Relaxed surfaces of KTlRe2O8 (P1)

Miller indices refer to the conventional cell with roughly a = 7.0 Å, b = 7.7 Å, c = 7.9 Å, alpha = 91.5°, beta = 90.7°, gamma = 90.9°. A slab's termination, or an adsorbate's site, needn't be the most stable one. Unless it was free, the lattice is the bulk crystal's, which may come from another functional.

A (100) slab (4 K, 32 O, 8 Re and 4 Tl atoms), relaxed in r2SCAN with the first 20 atoms held:
48
Lattice="7.7116 0 0 -0.211 7.9433 0 0 0 28.962" pbc="T T F"
O 6.356 5.19 12.145
O 3.673 6.044 12.36
Re 4.746 4.699 12.54
K 0.934 6.735 12.58
K 4.459 0.836 12.835
Re 0.685 2.817 12.755
O 6.782 2.226 12.94
O 1.813 1.545 13.051
O 1.005 4.133 13.847
O 4.682 4.153 14.177
O 6.966 7.166 14.796
O 2.673 7.42 14.785
O 5.271 1.116 15.722
O 0.279 1.786 15.653
Re 6.875 0.496 15.937
Tl 6.902 4.582 16.104
Tl 2.813 2.817 16.162
Re 2.937 6.868 16.396
O 4.508 6.158 16.528
O 1.733 5.678 16.77
O 3.077 7.184 7.653
O 6.375 7.535 8.279
O 1.064 1.288 8.76
Tl 3.418 2.739 9.086
O 6.152 2.253 9.172
Tl 7.059 4.906 9.224
Re 7.19 0.856 9.283
Re 3.234 6.817 9.307
O 4.395 5.532 9.496
O 1.699 6.268 9.904
O 3.934 0.312 10.168
O 7.258 0.267 10.908
O 0.911 3.372 11.133
O 4.216 3.376 11.553
O 2.949 0.261 17.488
O 6.893 7.864 17.55
O 0.827 3.065 18.098
O 4.07 3.486 18.566
O 6.259 5.195 19.188
K 0.878 6.539 19.429
Re 4.645 4.742 19.629
O 3.613 6.144 19.554
K 4.411 0.953 19.67
Re 0.672 2.631 19.768
O 1.736 1.306 20.132
O 6.757 2.142 20.089
O 1.096 4.006 20.712
O 4.642 4.141 21.225

A (100) slab (4 K, 32 O, 8 Re and 4 Tl atoms), relaxed in r2SCAN with the first 20 atoms held:
48
Lattice="7.7116 0 0 -0.211 7.9433 0 0 0 28.9752" pbc="T T F"
O 0.279 1.786 12.298
O 5.271 1.116 12.368
Re 6.875 0.496 12.583
Tl 6.902 4.582 12.749
Tl 2.813 2.817 12.808
Re 2.937 6.868 13.041
O 4.508 6.158 13.173
O 1.733 5.678 13.415
O 2.954 0.262 14.133
O 6.895 7.858 14.191
O 0.808 3.272 14.785
O 4.13 3.309 15.151
O 6.245 5.094 15.795
O 3.562 5.949 16.01
Re 4.635 4.604 16.19
K 0.823 6.64 16.23
Re 0.574 2.722 16.405
K 4.348 0.74 16.485
O 6.671 2.131 16.59
O 1.703 1.45 16.701
O 0.785 3.439 7.738
O 4.225 3.431 8.276
O 6.341 5.218 8.937
O 3.676 6.117 8.963
Re 0.661 2.743 9.289
Re 4.71 4.753 9.263
O 1.747 1.388 9.376
K 0.988 6.516 9.381
K 4.389 0.922 9.527
O 6.759 2.164 9.548
O 1.1 3.955 10.47
O 4.577 4.262 10.923
O 2.668 7.433 11.434
O 6.974 7.158 11.453
O 0.894 4.036 17.501
O 4.566 4.062 17.834
O 2.532 7.237 18.37
O 6.839 7.21 18.376
O 5.115 1.144 19.301
O 0.148 1.81 19.423
Re 6.711 0.508 19.554
Tl 6.743 4.718 19.647
Tl 2.704 2.606 19.77
Re 2.747 6.699 19.998
O 4.351 6.092 20.21
O 1.62 5.418 20.336
O 2.667 0.101 21.04
O 6.637 7.765 21.108

A (001) slab (4 K, 32 O, 8 Re and 4 Tl atoms), relaxed in r2SCAN with the first 24 atoms held:
48
Lattice="7.0062 0 0 -0.1217 7.7107 0 0 0 32.2061" pbc="T T F"
O 4.905 7.084 12.316
O 4.908 2.931 12.662
Re 3.293 6.827 12.875
K 0.225 4.362 13.172
O 3.095 5.22 13.492
O 0.473 1.721 13.885
O 3.095 0.227 14.161
O 0.274 6.686 14.564
Re 0.177 0.587 15.153
Tl 3.55 2.769 15.198
O 5.553 0.795 15.681
O 5.866 4.123 15.723
O 1.246 0.925 16.484
O 1.518 4.607 16.508
Re 6.879 4.644 17.031
Tl 3.404 6.856 16.963
O 6.452 6.248 17.516
O 4.136 1.698 18.068
O 6.698 3.568 18.374
O 3.844 4.468 18.545
K 6.951 0.833 19.068
Re 3.727 2.895 19.252
O 2.059 6.899 19.529
O 2.113 2.606 19.782
O 5.699 4.634 7.975
O 1.442 5.111 8.45
Tl 3.6 6.676 8.976
Re 6.87 5.054 9.158
O 6.458 6.631 9.752
O 4.354 1.897 10.123
O 6.856 3.891 10.453
O 3.917 4.673 10.605
K -0.008 1.115 11.223
Re 3.861 3.073 11.281
O 2.174 7.105 11.576
O 2.25 2.713 11.778
O 4.816 6.796 20.204
O 4.799 2.734 20.61
Re 3.207 6.621 20.802
K 0.155 4.262 21.021
O 2.954 5.044 21.465
O 0.31 1.594 21.814
O 3.069 0.099 22.03
O 0.107 6.559 22.545
Re 0.112 0.476 23.124
Tl 3.49 2.269 23.253
O 5.555 0.742 23.826
O 1.323 0.811 24.306

A (1-20) slab (8 K, 64 O, 16 Re and 8 Tl atoms), relaxed in r2SCAN with the first 41 atoms held:
96
Lattice="7.9461 0 0 0.3895 15.8825 0 0 0 29.2279" pbc="T T F"
O 3.732 10.364 12.141
O 7.736 6.267 12.219
O 1.886 8.274 12.298
Tl 5.084 12.904 12.578
Re 1 13.115 12.619
K 7.098 9.039 12.73
Re 4.868 1.179 12.797
O 3.588 2.35 12.784
Re 7.177 4.729 12.758
Tl 3.13 5.043 12.852
Re 3.188 9.051 13.123
O 0.413 11.595 13.186
K 1.014 1.103 13.28
O 4.495 7.921 13.324
O 0.573 3.84 13.412
O 6.242 1.827 13.627
O 4.714 15.654 13.637
O 1.662 14.052 13.917
O 6.019 4.98 14.024
O 2.64 9.656 14.648
O 5.613 10.52 14.58
O 2.167 6.699 14.871
O 6.723 13.638 14.852
O 7.573 7.87 15.244
O 3.639 4.238 15.541
O 7.643 0.142 15.619
O 1.794 2.149 15.697
Tl 4.992 6.779 15.978
Re 0.908 6.99 16.019
K 7.005 2.914 16.129
Re 5.166 10.936 16.197
O 3.885 12.107 16.183
Re 7.474 14.486 16.158
Tl 3.428 14.8 16.252
Re 3.095 2.926 16.523
O 0.321 5.47 16.586
O 4.402 1.795 16.724
K 1.311 10.86 16.679
O 0.87 13.597 16.812
O 4.622 9.529 17.037
O 6.539 11.584 17.027
O 5.341 6.78 7.898
O 5.845 10.396 8.288
O 1.873 2.49 8.415
O 7.125 3.244 8.549
O 4.055 0.374 8.704
O 7.615 12.515 8.823
O 2.154 14.612 8.795
Re 7.081 10.966 9.346
Tl 4.584 3.074 9.361
O 3.501 8.374 9.359
O 0.512 9.897 9.38
Tl 3.165 11.095 9.394
K 7.368 15.142 9.432
Re 0.613 2.965 9.482
Re 4.852 7.278 9.456
Re 3.559 15.115 9.654
K 0.977 7.22 9.922
O 4.616 13.752 9.934
O 1.142 4.407 10.307
O 4.316 5.874 10.325
O 6.199 8.007 10.277
O 0.336 1.662 10.587
O 6.42 11.113 10.944
O 5.39 0.785 11.196
O 3.067 15.815 11.159
O 2.231 12.824 11.442
O 6.402 3.886 11.462
O 7.657 14.01 11.876
O 1.61 7.923 17.304
O 6.312 14.732 17.422
O 5.486 4.437 17.847
O 2.54 3.534 18.043
O 6.757 7.448 18.175
O 1.993 0.607 18.347
O 7.364 1.809 18.57
O 3.908 14.08 18.967
O 7.91 9.883 19.054
O 2.181 11.816 19.132
Tl 4.763 0.707 19.242
Re 0.666 0.946 19.416
K 7.458 12.624 19.415
Re 5.21 4.765 19.524
Re 7.401 8.302 19.54
Tl 3.471 8.675 19.565
O 4.028 6.039 19.685
O 4.896 11.612 19.918
Re 3.511 12.655 19.877
O 0.381 15.348 20.002
K 1.434 4.781 20.16
O 0.817 7.47 20.232
O 4.593 3.348 20.287
O 6.696 5.195 20.282
O 1.224 1.928 20.713
O 6.133 8.467 20.692
O 3.079 13.105 21.468

A (10-1) slab (4 K, 32 O, 8 Re and 4 Tl atoms), relaxed in r2SCAN with the first 24 atoms held:
48
Lattice="7.7116 0 0 -0.3216 10.5193 0 0 0 24.9752" pbc="T T F"
Re 0.795 2.396 10.527
O 1.116 4.105 10.465
Re 3.047 7.842 10.546
O 2.853 9.567 10.47
O 4.793 4.339 10.698
O 7.006 9.346 10.744
O 6.892 2.078 11.058
O 4.618 7.401 11.117
O 1.924 1.644 11.595
O 1.844 7.203 11.618
K 4.569 0.97 11.906
Tl 7.012 5.943 11.85
Tl 2.924 4.664 13.069
K 0.934 9.795 13.077
O 0.39 3.556 13.376
O 3.673 9.133 13.373
O 6.356 8.353 13.782
O 5.382 3.102 13.874
O 0.918 6.321 14.241
O 2.994 1.255 14.266
O 7.287 1.073 14.443
Re 6.985 2.783 14.446
Re 4.746 8.25 14.403
O 4.24 6.592 14.49
Tl 3.021 0.016 7.99
O 3.643 4.32 8.112
K 1.07 5.244 8.073
O 0.227 9.329 8.084
O 6.399 3.814 8.427
O 5.181 9.056 8.594
O 1.057 1.748 8.949
O 2.752 7.195 8.979
Re 4.834 3.604 9.13
O 7.013 6.954 9.236
Re 6.767 8.678 9.169
O 4.444 1.915 9.288
O 0.99 8.758 15.679
O 3.017 3.599 15.806
Re 0.82 7.033 15.819
Re 3.209 1.874 15.862
O 7.157 3.427 16.031
O 4.724 8.93 15.985
O 4.785 1.501 16.474
O 6.999 6.688 16.547
K 4.692 5.361 16.83
O 2.092 6.435 16.812
O 1.999 1.212 16.9
Tl 6.905 10.515 16.91
